Cu2FeBr4 (I-42m)

This crystal was derived from Cu2CoI4 (I-42m; itself a constructed crystal) by replacing Co by Fe, then replacing I by Br.

How was it computed?
Structure relaxed by HSE06 in our DFT code. Also run on that structure: LDA+U (VASP; U = 5.3 eV on Fe d, U = 4 eV on Cu d). Relaxed separately: r2SCAN (our DFT code).

Computing times, on virtual CPUs of a shared AMD EPYC server
Method | k-points | One run
HSE06 (our DFT code) | 3×3×2 | 2.1 min on 4 CPUs
r2SCAN (our DFT code) | 7×7×4 | 2.6 min on 2 CPUs
LDA+U (VASP) | 7×7×4 | not given
r2SCAN+rVV10 (our DFT code) | 7×7×4 | 1.7 min on 2 CPUs
HSE03 (our DFT code) | 3×3×2 | 1.9 min on 4 CPUs
PBEsol+DMFT (w2dynamics) | 6×6×6 | not given
One run is the wall time to compute the 14-atom cell from scratch, at fixed geometry with those k-points, plus any analysis of its bands, orbitals and charges, which differs between methods. Semilocal runs correct the energies, forces and stresses of HSE06 (our DFT code) and HSE03 (our DFT code) for a coarse k-mesh, and a single run's time leaves them out. DMFT's k-points and times are for primitive cells, which can have fewer atoms, and one run covers its bands and all the iterations of its loop.

The formation energy's elemental references include the Br2 molecule. The HSE06 k-mesh is coarse, which can put its gap about 0.05 eV off. Bulk Cu2FeBr4 was computed with one antiparallel order, which can lower its symmetry. At its relaxed geometry under PBEsol, the parallel order ends within 15 meV per magnetic atom, so the true order is left open.

Where are the atoms?
data_Cu2FeBr4
_symmetry_space_group_name_H-M 'I-42m'
_symmetry_Int_Tables_number 121
_cell_length_a 5.779
_cell_length_b 5.779
_cell_length_c 11.42
_cell_angle_alpha 90
_cell_angle_beta 90
_cell_angle_gamma 90
loop_
_atom_site_label
_atom_site_fract_x
_atom_site_fract_y
_atom_site_fract_z
Fe1 0 0 0
Cu1 0 0.5 0.25
Br1 0.2448 0.2448 0.1266

What does the calculation predict?
Method | Band gap (eV) | Formation energy (eV/atom) | Volume per atom (Å³)
HSE06 | 2.77 | −0.760 | 27.24
r2SCAN | 0.59 | −0.598 | 25.66
LDA+U | 1.95 | n/a | n/a

Local-orbital LDA in the program SIESTA disagrees on the volume per atom, giving 22.09 Å³. PBEsol in our DFT code disagrees on the formation energy, giving −0.398 eV/atom. Dynamical mean-field theory (PBEsol+DMFT in w2dynamics; U = 7.2 eV and J = 0.82 eV on Fe d; a static U of 3 eV on Br p) describes the paramagnet at 600 K. Such results depend on U and J, and a gap is typically 0.6 eV off. The paramagnet is an insulator, whose states are 67% Fe d just below the gap and 2% just above. It has a gap of about 1.7 eV and unscreened d moments of up to 3.9 μB.

What is known of its stability?
At 0 K, HSE06 finds no imaginary vibration at the zone centre.